Relaxed point defects in BaTiO3 (P63/mmc)

Each is one defect in a periodic cell, named by the atoms that it adds and removes. Nearby atoms may have rearranged, and its site needn't be the most stable one. Unless it was free, the lattice is the bulk crystal's, which may come from another functional.

O in place of one Ba atom (Ba17O55Ti18, charge +1, atomic moments summing to 0.9 μB), loosely relaxed in r2SCAN:
90
Lattice="8.5901 4.9595 0 0 9.919 0 0 0 13.955" pbc="T T T"
Ti 2.73 4.908 0.002
Ti 5.691 9.934 0.071
O 2.911 3.339 1.1
O 7.145 5.728 1.061
O 1.47 5.822 1.06
O 4.301 5.797 1.143
O 5.649 8.284 1.068
O 1.421 10.684 1.101
O 4.3 10.741 1.079
O 7.1 10.801 1.071
O 8.584 13.213 1.139
Ba 5.69 3.296 1.324
Ba 2.853 8.297 1.326
Ti 5.687 6.612 2
Ti 8.568 11.604 1.998
Ti 2.71 1.725 2.148
O 8.165 8.513 2.446
O 7.41 7.661 3.182
O 8.521 9.595 3.183
Ba 0.038 0.024 3.467
O 1.602 2.384 3.494
O 4.149 2.404 3.479
Ba 2.864 4.914 3.463
O 5.956 5.296 3.46
O 1.256 7.073 3.456
O 4.661 7.418 3.467
Ba 5.631 9.97 3.492
O 2.853 10.084 3.466
O 7.359 12.094 3.467
Ti 5.653 6.56 4.937
Ti 0.011 6.706 4.935
Ti 2.912 11.559 4.853
Ba 2.885 8.283 5.674
Ba 5.733 13.207 5.684
Ba 0.03 3.29 5.803
O 2.877 3.305 5.844
O 1.422 5.726 5.788
O 4.293 5.765 5.798
O 7.206 5.825 5.792
O 0.021 8.279 5.8
O 5.776 8.257 5.806
O 1.434 10.734 5.845
O 4.316 10.732 5.831
O 7.19 10.71 5.805
Ti 0.038 0.065 7.046
Ti 5.769 9.901 7.034
Ti 2.83 4.915 7.055
O 7.184 4.15 8.042
O 2.861 6.585 8.038
O 0.004 1.631 8.099
O 1.453 4.143 8.097
O 4.281 4.149 8.059
O 1.412 9.1 8.059
O 4.324 9.087 8.057
O 7.145 9.1 8.1
O 5.746 11.55 8.057
Ba 2.897 11.564 8.331
Ba 0.013 6.613 8.354
Ba 5.734 6.608 8.35
Ti 2.877 8.255 9.173
Ti 5.761 13.241 9.167
Ti 0.03 3.293 9.265
O 1.3 2.556 10.437
O 4.456 2.581 10.431
O 5.742 4.799 10.428
O 1.584 7.513 10.434
O 4.153 7.518 10.415
O 2.861 9.74 10.423
O 7.022 12.488 10.414
O 0.003 4.785 10.483
Ba 2.882 4.963 10.469
O 7.313 7.524 10.483
Ba 0.01 9.903 10.472
Ba 5.708 9.936 10.49
Ti 5.708 3.315 11.859
Ti 2.843 8.268 11.864
Ti 8.523 8.301 11.941
Ba 5.69 6.62 12.572
Ba 2.862 11.57 12.599
Ba 8.562 11.601 12.573
O 0.006 1.605 12.766
O 4.3 4.146 12.816
O 1.478 4.153 12.764
O 2.876 6.6 12.807
O 1.427 9.085 12.818
O 4.288 9.101 12.785
O 7.125 9.113 12.779
O 5.718 11.581 12.789
O 7.181 14.053 12.801
Ti 8.556 5.092 13.946

O in place of one Ba atom (Ba17O55Ti18, charge -1, atomic moments summing to 0.8 μB), loosely relaxed in r2SCAN:
90
Lattice="8.5901 4.9595 0 0 9.919 0 0 0 13.955" pbc="T T T"
Ti 2.733 4.865 0.009
Ti 5.618 9.859 0.014
Ti 8.491 14.799 0.013
O 7.036 5.621 0.965
O 5.542 8.24 0.984
O 2.906 3.318 1.084
O 1.46 5.806 1.079
O 4.234 5.751 1.133
O 1.397 10.68 1.101
O 4.283 10.726 1.069
O 7.089 10.748 1.106
O 8.573 13.219 1.073
Ba 2.794 8.264 1.336
Ba 5.695 13.152 1.338
Ti 5.652 6.554 1.977
Ti 2.655 1.669 2.114
Ti 8.519 11.367 2.109
O 7.451 7.573 2.484
O 5.92 5.273 3.432
O 4.659 7.433 3.432
Ba 0.039 9.906 3.448
O 2.894 10.117 3.444
O 1.628 2.397 3.488
O 4.196 2.432 3.51
Ba 2.798 4.917 3.461
O 0.029 5.163 3.486
O 1.35 7.367 3.506
Ba 5.732 9.952 3.462
O 7.35 12.322 3.457
O 7.355 7.573 3.808
Ti 0.101 6.712 4.795
Ti 2.994 11.625 4.805
Ti 5.705 6.606 4.888
Ba 2.917 8.323 5.636
Ba 5.795 13.251 5.642
O 2.9 3.326 5.846
Ba 0.134 3.383 5.814
O 4.306 5.794 5.785
O 7.187 5.803 5.835
O 0.022 8.306 5.822
O 5.759 8.272 5.837
O 1.441 10.746 5.831
O 4.34 10.744 5.831
O 7.171 10.755 5.835
O 1.473 5.801 5.85
Ti 0.1 0.093 6.971
Ti 2.895 4.995 7.041
Ti 5.853 9.975 6.971
O 0.034 1.646 8.086
O 1.499 4.173 8.114
O 4.317 4.174 8.054
O 7.192 4.156 8.074
O 2.909 6.608 8.059
O 1.444 9.106 8.057
O 4.331 9.109 8.076
O 7.175 9.125 8.085
O 5.744 11.573 8.062
Ba 2.92 1.692 8.304
Ba 0.054 6.663 8.309
Ba 5.786 6.653 8.331
Ti 5.821 3.369 9.123
Ti 2.943 8.342 9.126
Ti 0.069 3.351 9.26
O 1.31 2.568 10.449
O 4.447 2.584 10.449
O 0.018 4.814 10.443
O 5.738 4.806 10.417
O 4.161 7.536 10.419
O 2.861 9.769 10.4
O 7.016 12.481 10.404
Ba 2.888 4.977 10.469
O 1.594 7.527 10.451
O 7.329 7.54 10.473
Ba 0.02 9.916 10.451
Ba 5.739 9.942 10.464
Ti 2.804 8.215 11.822
Ti 5.662 13.185 11.819
Ti 8.523 8.219 11.965
Ba 5.693 6.592 12.553
Ba 2.826 11.538 12.601
Ba 8.544 11.545 12.599
O 4.295 9.134 12.738
O 7.198 14.022 12.73
O 4.298 4.144 12.814
O 1.475 4.151 12.755
O 2.875 6.61 12.809
O 8.581 6.562 12.765
O 1.431 9.084 12.795
O 7.117 9.105 12.77
O 5.719 11.576 12.795

O in place of one Ba atom (Ba17O55Ti18, charge -3, atomic moments summing to 0.8 μB), loosely relaxed in r2SCAN:
90
Lattice="8.5901 4.9595 0 0 9.919 0 0 0 13.955" pbc="T T T"
Ti 0.097 9.79 0.025
Ti 5.675 10.069 0.035
Ti 2.821 4.94 0.063
O 4.118 5.695 1.021
O 2.978 3.255 1.054
O 7.314 5.777 1.142
O 1.417 5.853 1.089
O 0.002 8.28 1.125
O 5.848 8.391 1.128
O 1.535 10.565 1.053
O 4.318 10.724 1.143
O 7.074 10.884 1.094
O 0.317 3.275 1.445
Ba 5.704 3.478 1.449
Ba 2.999 8.168 1.447
Ti 7.294 7.489 1.79
Ti 2.661 1.736 2.105
Ti 8.566 11.403 2.146
O 1.458 2.376 3.393
O 4.042 2.397 3.496
Ba 2.759 4.916 3.455
O 1.234 7.336 3.499
Ba 0.002 9.826 3.52
Ba 5.648 9.975 3.517
O 2.798 10.101 3.517
O 8.509 10.114 3.513
O 7.256 12.322 3.522
O 7.064 7.388 3.585
O 5.66 4.993 3.669
O 4.282 7.411 3.672
Ti 5.547 6.526 4.577
Ti 8.526 11.625 4.85
Ti 2.885 11.511 4.856
Ba 5.671 3.304 5.707
Ba 2.812 8.244 5.705
Ba 8.556 8.262 5.67
O 1.378 0.828 5.846
O 2.796 3.316 5.829
O 1.39 5.775 5.864
O 4.226 5.769 5.902
O 7.165 5.77 5.889
O 5.709 8.324 5.881
O 4.248 10.754 5.869
O 7.103 10.756 5.871
O 8.56 13.234 5.876
Ti 2.83 4.964 6.969
Ti 8.47 5.046 6.975
Ti 5.75 9.79 6.997
O 1.41 4.131 8.105
O 4.241 4.126 8.109
O 7.137 4.14 8.119
O 2.826 6.591 8.119
O 8.559 6.583 8.115
O 1.412 9.094 8.115
O 4.282 9.094 8.116
O 7.111 9.098 8.114
O 5.694 11.575 8.123
Ba 2.826 1.647 8.317
Ba 5.679 6.597 8.312
Ba 8.557 11.564 8.318
Ti 2.773 8.288 9.135
Ti 5.687 13.161 9.134
Ti 0.011 3.312 9.262
O 1.274 2.537 10.447
O 1.55 7.515 10.44
O 8.559 9.762 10.443
O 4.41 2.561 10.45
O 5.707 4.801 10.499
Ba 2.836 4.956 10.47
Ba 8.547 4.954 10.469
O 4.138 7.515 10.501
O 7.274 7.516 10.472
O 2.851 9.744 10.464
Ba 5.699 9.9 10.476
O 6.987 12.484 10.457
Ti 5.694 3.376 11.826
Ti 2.903 8.219 11.829
Ti 8.527 8.232 11.983
Ba 2.82 1.662 12.609
Ba 8.571 11.535 12.616
O 1.417 4.126 12.713
Ba 5.688 6.595 12.734
O 4.253 4.125 12.771
O 8.56 6.543 12.774
O 2.814 6.591 12.781
O 1.375 9.062 12.76
O 7.095 9.115 12.785
O 5.673 11.55 12.783
O 4.264 9.078 12.868
O 7.129 14.031 12.862

O in place of one Ti atom (Ba18O55Ti17, charge -2), loosely relaxed in r2SCAN:
90
Lattice="8.5901 4.9595 0 0 9.919 0 0 0 13.955" pbc="T T T"
Ti 5.631 10.082 0.027
O 7.199 10.692 1.038
Ba 0.051 3.343 1.127
O 5.803 8.29 1.061
O 1.489 10.722 1.142
O 2.944 3.313 1.173
O 1.497 5.797 1.167
O 4.377 5.82 1.209
O 7.208 5.761 1.169
O 0.023 8.217 1.17
O 4.367 10.744 1.18
Ba 5.744 3.36 1.379
Ba 2.884 8.286 1.37
Ti 0.029 6.629 2.148
Ti 5.802 6.693 2.089
Ti 2.803 1.739 2.162
O 1.571 2.403 3.438
Ba 2.872 4.958 3.497
O 0.01 5.11 3.505
O 5.747 5.116 3.532
O 1.292 7.348 3.504
O 4.477 7.386 3.493
O 7.036 7.362 3.477
Ba 0.009 9.92 3.489
Ba 5.772 9.901 3.506
O 2.882 10.086 3.523
O 4.154 12.314 3.538
O 7.301 12.28 3.469
Ti 5.689 6.541 4.784
Ti 0.002 6.568 4.836
Ti 2.928 11.498 4.838
Ba 2.859 8.231 5.647
Ba 8.587 8.225 5.647
Ba 5.734 13.201 5.65
O 1.433 5.776 5.846
O 4.29 5.789 5.824
O 7.178 5.759 5.845
O 1.419 10.708 5.831
O 7.141 10.736 5.848
O 2.825 3.313 5.875
O 5.739 8.289 5.87
O 4.292 10.741 5.851
O 8.576 13.211 5.854
Ti 2.788 4.867 7.031
Ti 8.58 4.972 6.968
Ti 5.776 9.818 7.003
O 0.009 1.628 8.027
O 4.259 4.141 8.109
O 7.155 4.141 8.109
O 1.434 4.236 8.132
O 2.855 6.617 8.098
O 1.404 9.081 8.114
O 4.281 9.098 8.096
O 7.113 9.163 8.119
O 5.702 11.595 8.094
Ba 5.674 6.564 8.249
Ba 2.846 11.551 8.286
Ba 8.57 11.556 8.296
Ti 2.825 8.208 9.122
Ti 5.739 13.192 9.123
Ti 8.522 8.06 9.373
O 7.171 7.314 10.237
O 1.357 2.505 10.281
Ba 5.588 9.964 10.402
O 7.006 12.477 10.435
O 4.433 2.57 10.489
O 5.705 4.781 10.486
Ba 2.85 4.938 10.493
O 1.575 7.483 10.468
O 4.136 7.536 10.465
O 2.829 9.743 10.481
Ba 0.001 9.899 10.487
O 8.337 9.753 10.63
Ti 5.71 3.362 11.821
Ti 2.909 8.318 11.828
O 8.251 9.109 11.979
Ba 2.7 1.767 12.533
Ba 5.846 6.654 12.515
O 6.907 9.096 12.508
Ba 0.047 6.675 12.643
O 4.306 9.164 12.837
O 7.215 13.995 12.831
O 0.005 1.478 12.91
O 1.783 4.236 12.894
O 4.427 4.196 12.889
O 2.973 6.671 12.873
O 1.461 9.053 12.853
O 5.697 11.592 12.852
Ti 0.012 0.031 13.919
Ti 2.92 5.052 13.946

O in place of one Ti atom (Ba18O55Ti17, charge -4), loosely relaxed in r2SCAN:
90
Lattice="8.5901 4.9595 0 0 9.919 0 0 0 13.955" pbc="T T T"
Ba 8.585 8.269 1.114
O 2.883 3.31 1.169
O 1.446 5.799 1.153
O 4.306 5.787 1.247
O 7.145 5.765 1.155
O 5.648 8.274 1.221
O 1.425 10.718 1.174
O 4.264 10.756 1.226
O 7.127 10.768 1.184
O 8.579 13.196 1.227
Ba 5.726 3.306 1.378
Ba 2.856 8.263 1.38
Ti 2.831 1.675 2.124
Ti 5.75 6.64 2.121
Ti 8.584 11.526 2.112
Ba 0.002 0.014 3.501
O 1.58 2.39 3.5
Ba 2.847 4.941 3.495
O 0.002 5.116 3.496
O 5.734 5.104 3.549
O 1.297 7.349 3.529
O 7.014 7.348 3.493
Ba 5.745 9.902 3.504
O 2.86 10.068 3.54
O 4.163 12.309 3.527
O 7.293 12.304 3.54
O 4.43 7.354 3.565
Ti 5.678 6.561 4.808
Ti 0.009 6.656 4.797
Ti 2.922 11.533 4.815
Ba 0.009 3.297 5.655
Ba 2.866 8.257 5.666
Ba 5.732 13.213 5.661
O 2.904 3.323 5.83
O 1.462 5.778 5.844
O 0.007 8.261 5.836
O 4.313 5.788 5.859
O 7.184 5.764 5.858
O 5.749 8.284 5.889
O 1.424 10.728 5.859
O 4.298 10.737 5.856
O 7.145 10.725 5.872
Ti 0.005 0.105 6.997
Ti 2.782 4.89 7.002
Ti 5.81 9.853 7.014
O 0.007 1.611 8.049
O 1.496 4.099 7.99
O 4.306 4.136 8.127
O 2.851 6.604 8.132
O 1.424 9.09 8.119
O 4.277 9.092 8.118
O 5.705 11.582 8.116
O 7.162 14.043 8.121
O 7.098 9.161 8.153
Ba 8.569 11.64 8.163
Ba 5.713 6.6 8.269
Ba 2.86 11.568 8.284
Ti 2.845 8.245 9.13
Ti 5.736 13.211 9.122
Ti 8.561 8.198 9.53
O 0.443 5.114 10.073
O 7.177 7.232 10.247
O 1.393 2.476 10.297
O 5.75 4.751 10.5
Ba 2.983 4.951 10.494
O 4.146 7.531 10.482
O 1.588 7.551 10.499
O 2.848 9.757 10.5
Ba 0 9.915 10.484
Ba 5.607 9.932 10.468
O 7.015 12.441 10.48
O 4.44 12.477 10.493
O 8.11 9.435 10.988
Ti 2.846 8.275 11.832
Ti 5.755 13.213 11.83
Ba 2.7 1.754 12.537
Ba 5.892 6.705 12.512
Ba 0.011 6.455 12.591
O 0.01 1.43 12.906
O 1.654 4.247 12.898
O 4.382 4.175 12.882
O 2.965 6.634 12.867
O 1.417 9.002 12.89
O 4.222 9.162 12.867
O 5.671 11.575 12.861
O 7.193 13.954 12.864
O 6.937 9.115 13.043
Ti 2.911 4.979 13.913
Ti -0.001 9.895 13.926
Ti 5.665 9.942 13.928

O in place of one Ti atom (Ba18O55Ti17, charge -6), loosely relaxed in r2SCAN:
90
Lattice="8.5901 4.9595 0 0 9.919 0 0 0 13.955" pbc="T T T"
O 2.874 3.33 1.075
O 1.453 5.772 1.075
O 7.175 5.767 1.079
O 5.728 8.291 1.08
O 1.413 10.731 1.074
O 7.136 10.738 1.077
O 4.334 5.819 1.199
O 0.004 8.211 1.202
O 4.255 10.768 1.196
Ba 2.863 8.26 1.324
Ba 5.735 13.228 1.326
Ba 0.008 3.296 1.438
Ti 2.858 1.649 2.12
Ti 0.008 6.589 2.113
Ti 5.746 6.611 2.115
O 4.135 2.424 3.437
O 5.759 5.125 3.439
O 1.306 7.321 3.444
O 4.462 7.387 3.444
O 2.83 10.085 3.434
O 7.293 12.283 3.445
O 1.565 2.408 3.487
Ba 2.872 4.962 3.459
O 0 5.101 3.48
O 7.033 7.365 3.481
Ba 0.002 9.915 3.46
Ba 5.723 9.924 3.47
Ti 2.839 1.672 4.825
Ti 5.747 6.629 4.819
Ti 8.588 11.545 4.819
Ba 5.727 3.306 5.609
Ba 2.862 8.274 5.608
O 4.307 5.792 5.712
O 0.004 8.248 5.714
O 4.284 10.751 5.714
O 2.894 3.315 5.789
O 1.46 5.797 5.786
O 7.155 5.751 5.786
O 5.702 8.273 5.79
O 1.438 10.718 5.787
O 7.137 10.759 5.789
Ba 8.588 8.263 5.859
Ti 2.893 4.993 6.989
Ti 5.689 9.946 6.988
Ti 8.582 14.841 6.983
O 1.619 4.242 7.977
O 4.368 4.201 8.018
O 8.586 6.398 7.975
O 2.956 6.646 8.016
O 1.412 9.004 8.016
O 4.225 9.157 8.023
O 6.972 9.2 7.973
O 5.636 11.603 8.02
O 7.184 13.954 8.019
Ba 2.692 1.757 8.355
Ba 5.886 6.711 8.355
Ba 8.588 11.384 8.358
Ti 5.719 3.318 9.125
Ti 2.853 8.277 9.123
Ba 2.935 5.012 10.345
O 4.416 2.611 10.406
O 5.772 4.792 10.404
O 1.597 7.493 10.406
O 4.164 7.568 10.408
O 2.823 9.754 10.402
Ba 5.652 9.968 10.352
O 6.983 12.446 10.41
Ba 8.588 14.79 10.351
O 1.454 2.451 10.485
O 0.009 4.992 10.483
O 7.116 7.424 10.482
Ti 8.583 8.26 11.178
Ti 2.865 8.266 11.855
Ti 5.734 13.22 11.859
Ba 2.667 1.76 12.615
O 1.993 4.447 12.567
O 8.568 5.977 12.576
Ba 0.012 6.392 12.611
Ba 5.914 6.719 12.617
O 6.616 9.415 12.567
O 4.521 4.297 12.879
O 3.1 6.726 12.873
O 1.405 8.837 12.876
O 4.08 9.246 12.876
O 5.473 11.682 12.877
O 7.19 13.766 12.882
O 0.007 3.309 12.971
Ti 2.951 4.993 13.894
Ti 0.003 9.824 13.894
Ti 5.653 9.959 13.887

O in place of one Ti atom (Ba18O55Ti17, charge -1, atomic moments summing to 0.9 μB), loosely relaxed in r2SCAN:
90
Lattice="8.5901 4.9595 0 0 9.919 0 0 0 13.955" pbc="T T T"
Ti 5.563 10.089 0.087
O 5.799 8.31 1.043
O 1.451 10.737 1.149
O 7.165 10.709 1.07
O 2.91 3.328 1.158
Ba 0.018 3.358 1.203
O 1.483 5.82 1.18
O 4.359 5.833 1.19
O 7.189 5.769 1.164
O 0.008 8.233 1.166
O 4.312 10.758 1.172
Ba 5.724 3.377 1.383
Ba 2.855 8.288 1.383
Ti 0 6.651 2.149
Ti 5.774 6.697 2.104
Ti 2.752 1.764 2.185
O 1.544 2.42 3.456
O 4.127 2.4 3.525
Ba 2.872 4.975 3.503
Ba 8.587 4.958 3.489
O 0 5.113 3.516
O 5.737 5.131 3.516
O 1.276 7.356 3.511
O 4.473 7.393 3.484
O 7.027 7.366 3.478
Ba 5.753 9.91 3.524
O 2.861 10.101 3.517
O 7.292 12.291 3.477
Ti 0.005 6.545 4.829
Ti 5.701 6.54 4.802
Ti 2.926 11.492 4.857
Ba 0.002 3.253 5.635
Ba 2.871 8.228 5.642
Ba 5.724 13.198 5.641
O 4.286 5.79 5.835
O 7.169 5.752 5.844
O 1.416 10.703 5.835
O 2.829 3.313 5.873
O 1.43 5.783 5.852
O 5.744 8.284 5.873
O 4.293 10.739 5.861
O 7.136 10.743 5.851
O 8.575 13.223 5.863
Ti 8.588 14.825 6.943
Ti 2.804 4.862 7.031
Ti 5.793 9.814 7.012
O 0.009 1.622 8.017
O 4.263 4.137 8.107
O 1.418 4.226 8.122
O 2.852 6.614 8.101
O 1.401 9.08 8.111
O 4.29 9.096 8.106
O 7.144 9.171 8.114
O 5.705 11.578 8.097
O 7.161 14.052 8.107
Ba 5.682 6.554 8.254
Ba 2.875 11.528 8.279
Ba 8.584 11.555 8.274
Ti 2.846 8.207 9.125
Ti 5.747 13.169 9.129
Ti 8.579 8.014 9.229
O 1.368 2.518 10.241
O 7.175 7.39 10.21
Ba 5.616 9.948 10.432
O 7.018 12.46 10.436
O 5.723 4.769 10.496
Ba 2.874 4.946 10.486
O 1.578 7.492 10.49
O 4.14 7.532 10.456
O 2.842 9.744 10.487
O 4.444 12.483 10.487
Ba 8.587 14.86 10.488
O 8.416 9.745 10.69
O 8.276 8.809 11.73
Ti 5.719 3.349 11.832
Ti 2.89 8.319 11.833
Ba 2.66 1.801 12.528
Ba 5.84 6.668 12.528
O 7.293 9.163 12.589
Ba 0.048 6.692 12.694
O 4.377 9.145 12.812
O 5.718 11.555 12.846
O 7.201 13.994 12.841
O 4.383 4.172 12.878
O 1.669 4.306 12.896
O 8.575 6.445 12.889
O 2.982 6.678 12.876
O 1.477 9.069 12.87
Ti 8.585 5.025 13.934
Ti 2.889 5.053 13.952

O in place of one Ti atom (Ba18O55Ti17, charge -3, atomic moments summing to 0.9 μB), loosely relaxed in r2SCAN:
90
Lattice="8.5901 4.9595 0 0 9.919 0 0 0 13.955" pbc="T T T"
O 7.146 5.775 1.147
Ba 8.58 8.276 1.121
O 2.877 3.315 1.161
O 1.443 5.799 1.158
O 4.312 5.793 1.236
O 5.645 8.277 1.218
O 1.423 10.727 1.161
O 4.259 10.762 1.224
O 7.123 10.773 1.193
O 8.58 13.194 1.215
Ba 5.728 3.308 1.38
Ba 2.848 8.269 1.383
Ti 2.824 1.681 2.121
Ti 5.747 6.641 2.12
Ti 8.581 11.54 2.113
Ba 0 0.015 3.485
O 1.577 2.392 3.497
Ba 2.846 4.944 3.499
O 0.001 5.124 3.507
O 5.734 5.107 3.55
O 7.012 7.348 3.5
O 1.294 7.354 3.535
Ba 5.741 9.905 3.504
O 2.854 10.073 3.54
O 4.157 12.315 3.529
O 7.299 12.313 3.547
O 4.428 7.352 3.564
Ti 0.009 6.643 4.791
Ti 5.68 6.566 4.799
Ti 2.924 11.533 4.804
Ba 0.01 3.299 5.626
Ba 2.87 8.254 5.66
Ba 5.726 13.211 5.656
O 2.889 3.326 5.846
O 1.461 5.78 5.858
O 4.312 5.788 5.873
O 7.188 5.765 5.872
O 0.006 8.277 5.858
O 5.75 8.282 5.888
O 1.413 10.732 5.869
O 4.292 10.739 5.855
O 7.146 10.734 5.872
Ti 0.007 0.065 6.971
Ti 2.792 4.894 6.99
Ti 5.823 9.853 7.006
O 1.478 4.112 8.02
O 0.003 1.63 8.07
O 4.305 4.141 8.129
O 2.855 6.599 8.132
O 1.424 9.09 8.126
O 4.283 9.086 8.121
O 7.113 9.162 8.134
O 5.713 11.584 8.12
O 7.169 14.048 8.125
Ba 5.701 6.598 8.25
Ba 8.581 11.628 8.181
Ba 2.901 11.544 8.252
Ti 2.855 8.245 9.131
Ti 5.744 13.217 9.124
Ti 0.083 3.157 9.359
O 0.312 5.042 10.149
O 7.201 7.355 10.247
O 1.43 2.471 10.259
O 4.449 2.575 10.491
O 5.769 4.779 10.499
Ba 2.97 4.958 10.494
O 1.583 7.514 10.501
O 4.153 7.53 10.486
O 2.841 9.744 10.494
Ba 0.013 9.881 10.488
Ba 5.611 9.946 10.472
O 7.018 12.443 10.488
O 8.125 9.263 11.049
Ti 2.85 8.266 11.84
Ti 5.748 13.226 11.837
Ba 2.705 1.758 12.541
Ba 5.864 6.704 12.556
Ba 8.585 11.443 12.636
O 0.002 1.428 12.877
O 4.377 4.183 12.88
O 1.642 4.264 12.881
O 2.966 6.641 12.876
O 1.41 9.002 12.878
O 4.22 9.166 12.868
O 5.669 11.583 12.863
O 7.19 13.961 12.866
O 6.94 9.121 13.052
Ti 2.896 4.974 13.915
Ti 5.659 9.95 13.933
Ti 8.589 14.874 13.925

O in place of one Ti atom (Ba18O55Ti17, charge -5, atomic moments summing to 0.9 μB), loosely relaxed in r2SCAN:
90
Lattice="8.5901 4.9595 0 0 9.919 0 0 0 13.955" pbc="T T T"
O 1.384 0.83 1.068
O 2.845 3.353 1.064
O 1.454 5.779 1.102
O 4.314 5.805 1.139
O 7.162 5.767 1.104
O 5.706 8.288 1.097
O 7.133 10.738 1.094
O 4.253 10.772 1.117
O 8.583 13.192 1.132
Ba 2.865 8.278 1.304
Ba 5.719 13.218 1.299
Ba 8.546 8.285 1.501
Ti 5.713 6.601 2.134
Ti 2.872 11.561 2.106
Ti 8.582 11.604 2.138
O 4.13 2.421 3.407
O 5.729 5.12 3.43
O 1.292 7.351 3.426
O 4.435 7.371 3.433
O 2.832 10.091 3.402
O 7.281 12.304 3.42
O 1.558 2.408 3.471
Ba 2.851 4.964 3.471
Ba 8.582 4.962 3.465
O 7.005 7.356 3.481
Ba 5.708 9.926 3.458
O 8.582 10.083 3.487
Ti 2.826 1.678 4.82
Ti 5.736 6.627 4.837
Ti 8.584 11.536 4.839
Ba 5.719 3.304 5.599
Ba 2.847 8.275 5.599
O 4.295 5.796 5.72
O 4.275 10.755 5.71
O 8.578 13.212 5.712
O 2.884 3.318 5.776
O 1.447 5.81 5.789
O 7.143 5.753 5.786
O 5.687 8.277 5.78
O 1.432 10.72 5.777
O 7.129 10.767 5.784
Ba 8.58 8.259 5.881
Ti 2.9 4.99 6.998
Ti 5.681 9.934 6.997
Ti 8.573 14.831 6.989
O 1.615 4.244 7.982
O 4.358 4.19 8.018
O 8.583 6.389 7.982
O 2.948 6.634 8.033
O 1.406 8.991 8.018
O 4.228 9.147 8.026
O 6.971 9.193 7.97
O 5.635 11.59 8.027
O 7.173 13.959 8.023
Ba 2.695 1.745 8.345
Ba 5.883 6.705 8.367
Ba 8.585 11.381 8.373
Ti 2.85 8.29 9.111
Ti 5.723 13.207 9.109
O 4.423 2.577 10.395
O 5.745 4.781 10.417
Ba 2.909 4.985 10.363
O 1.594 7.505 10.43
O 4.155 7.554 10.411
O 2.836 9.766 10.373
Ba 5.725 9.918 10.411
O 6.999 12.462 10.389
Ba 8.583 14.842 10.374
O 1.411 2.49 10.484
O 7.124 7.446 10.526
O 8.544 9.918 10.531
Ti 8.579 8.255 11.257
Ti 5.717 3.301 11.827
Ti 2.875 8.268 11.826
Ba 2.793 1.698 12.564
O 1.811 4.637 12.575
O 8.378 6.134 12.612
Ba 0.004 6.557 12.604
Ba 5.771 6.629 12.607
O 6.933 9.194 12.731
O 4.394 4.176 12.832
O 1.428 9.011 12.82
O 4.236 9.199 12.78
O 5.643 11.577 12.788
O 3.049 6.771 12.887
O 7.141 13.851 12.852
O 0.629 3.056 13.063
Ti 2.873 4.987 13.948
Ti 5.756 9.896 13.864
Ti 8.581 14.868 13.908

Ba in place of one O atom (Ba19O53Ti18, charge +4), loosely relaxed in r2SCAN:
90
Lattice="8.5901 4.9595 0 0 9.919 0 0 0 13.955" pbc="T T T"
Ba 2.865 8.092 0.796
O 2.857 3.394 1.118
O 1.447 5.807 1.076
O 4.274 5.805 1.081
O 7.15 5.8 1.122
O 0.014 8.296 1.117
O 5.701 8.298 1.119
O 7.16 10.757 1.128
O 1.484 10.65 1.224
O 4.234 10.658 1.221
Ba 8.555 8.279 1.309
Ba 5.757 13.239 1.307
Ti 2.86 1.85 1.977
Ti 0.042 6.639 2.11
Ti 5.688 6.64 2.108
O 1.634 2.114 3.489
Ba 8.28 5.003 3.488
Ba 2.86 5.088 3.488
O 0.088 5.169 3.482
O 5.643 5.173 3.483
O 1.334 7.426 3.484
O 4.385 7.423 3.489
O 6.96 7.373 3.488
Ba 2.851 9.308 3.5
Ba 6.022 9.973 3.49
O 4.082 12.041 3.489
O 7.351 12.326 3.49
Ti 0.031 6.657 4.869
Ti 5.681 6.659 4.866
Ti 2.858 1.85 5
Ba 5.752 3.33 5.669
Ba 8.553 8.29 5.667
O 1.485 10.653 5.756
O 4.239 10.66 5.757
O 7.162 10.759 5.847
O 2.856 3.394 5.858
O 1.451 5.808 5.895
O 4.274 5.807 5.891
O 7.153 5.799 5.851
O 0.016 8.294 5.858
O 5.702 8.294 5.858
Ba 2.861 8.104 6.167
Ti 8.557 4.983 6.99
Ti 5.742 9.941 6.994
Ti 2.854 4.991 7.088
O 0.026 1.644 8.057
O 1.449 4.133 8.103
O 4.273 4.132 8.097
O 7.172 4.146 8.082
O 1.412 9.106 8.134
O 4.308 9.108 8.135
O 7.14 9.105 8.078
O 5.696 11.564 8.056
O 2.859 6.568 8.184
Ba 2.857 1.657 8.391
Ba 5.748 6.619 8.362
Ba 8.553 11.578 8.362
Ti 5.716 3.319 9.132
Ti 8.584 8.277 9.132
Ti 2.849 8.315 9.187
O 1.269 2.564 10.468
O 5.721 4.776 10.46
Ba 2.859 4.953 10.464
Ba 8.565 4.963 10.465
O 7.318 7.52 10.466
O 1.577 7.554 10.464
O 4.139 7.555 10.467
O 8.584 9.733 10.459
O 2.856 9.778 10.465
Ba 5.742 9.923 10.466
O 4.45 12.484 10.465
O 6.99 12.481 10.468
Ti 2.867 8.304 11.739
Ti 0.001 3.289 11.805
Ti 5.728 13.212 11.806
Ba 2.863 11.568 12.544
Ba 5.753 6.605 12.569
Ba 8.562 11.565 12.566
O 2.86 6.564 12.741
O 1.449 4.132 12.825
O 4.273 4.132 12.83
O 7.173 4.145 12.846
O 1.409 9.106 12.799
O 4.308 9.107 12.795
O 0.027 1.647 12.873
O 7.139 9.104 12.851
O 5.696 11.567 12.873
Ti 2.863 4.98 13.835
Ti 8.574 4.957 13.941
Ti 5.753 9.919 13.945
